Relaxed structures: In0.125Ga0.875P/Al0.8125Ga0.1875As0.125P0.875 on GaP(001)

Each layer is strained to the substrate's lattice, and an alloy is one quasirandom cell.

A superlattice of the two layers (Al19As4Ga25In4P44), relaxed in r2SCAN:
96
Lattice="7.6863 0 0 0 7.6863 0 0 0 33.2224" pbc="T T T"
Ga 0.023 3.912 0.701
Ga 3.823 3.869 0.677
In 0.037 7.634 0.713
Ga 3.807 7.66 0.694
P 5.761 3.951 2.005
P 1.93 3.858 2.104
P 5.664 7.582 2.09
P 2.022 7.685 2.209
Ga 1.942 1.948 3.515
In 5.758 1.943 3.485
Ga 1.946 5.748 3.524
Ga 5.74 5.747 3.51
P 0.091 1.925 4.946
P 3.846 5.75 4.904
P 7.684 5.764 4.865
P 3.763 1.934 4.968
Ga 0.016 3.861 6.269
Ga 3.832 3.856 6.275
Ga 0.016 7.67 6.269
Ga 3.83 7.673 6.277
P 5.766 0.002 7.628
P 5.755 3.844 7.605
P 1.935 3.857 7.627
P 1.923 7.676 7.65
Ga 1.939 1.939 8.986
Ga 5.749 1.939 8.983
Ga 1.938 5.751 8.985
Ga 5.748 5.75 8.98
P 0 2.015 10.302
P 0.009 5.679 10.282
P 3.844 1.922 10.385
P 3.831 5.765 10.364
Ga 0.02 3.86 11.737
Ga 3.829 3.858 11.743
Ga 3.829 7.672 11.745
In 0.014 7.679 11.75
P 1.924 3.841 13.145
P 5.77 3.928 13.063
P 2.019 0.007 13.225
P 5.666 7.597 13.163
Ga 5.746 5.736 14.55
Ga 1.939 5.753 14.537
Ga 1.949 1.936 14.555
In 5.751 1.948 14.578
P 3.834 5.749 15.927
P 0.008 5.77 15.901
P 0.112 1.914 16.006
P 3.742 1.932 16.046
Al 0.065 3.867 17.296
Ga 3.781 3.877 17.331
Al 0.022 7.661 17.332
Al 3.822 7.651 17.331
As 5.772 3.847 18.692
P 1.915 3.874 18.741
P 1.927 7.65 18.724
P 5.759 7.668 18.681
Al 1.959 1.916 20.051
Al 5.722 1.872 20.079
Al 1.92 5.766 20.131
Ga 5.762 5.799 20.122
As 0.004 1.915 21.472
P 3.835 1.911 21.474
P 3.844 5.771 21.49
P 7.683 5.771 21.492
Ga 3.847 3.841 22.846
Al 3.841 0 22.858
Al 7.68 3.879 22.882
Al -0.001 7.65 22.89
P 1.927 3.847 24.232
P 5.757 3.846 24.238
P 1.927 7.679 24.228
P 5.757 7.682 24.235
Al 1.918 1.912 25.589
Al 5.765 1.919 25.597
Al 1.923 5.771 25.597
Al 5.76 5.766 25.606
P 0.001 1.91 26.967
P 3.839 1.902 26.951
P 0.004 5.773 26.973
P 3.837 5.785 26.954
Al 0.038 3.839 28.319
Ga 3.809 3.848 28.269
Al 3.844 7.683 28.35
Al 7.683 0.002 28.365
P 1.93 0.002 29.723
P 1.951 3.838 29.685
As 5.738 3.837 29.707
P 5.752 7.678 29.742
Al 1.987 1.936 31.074
Al 5.692 1.888 31.129
Al 1.942 5.747 31.061
Ga 5.736 5.782 31.146
As 0.011 2.016 32.446
P 0.029 5.682 32.403
P 3.804 5.772 32.505
P 3.824 1.912 32.556
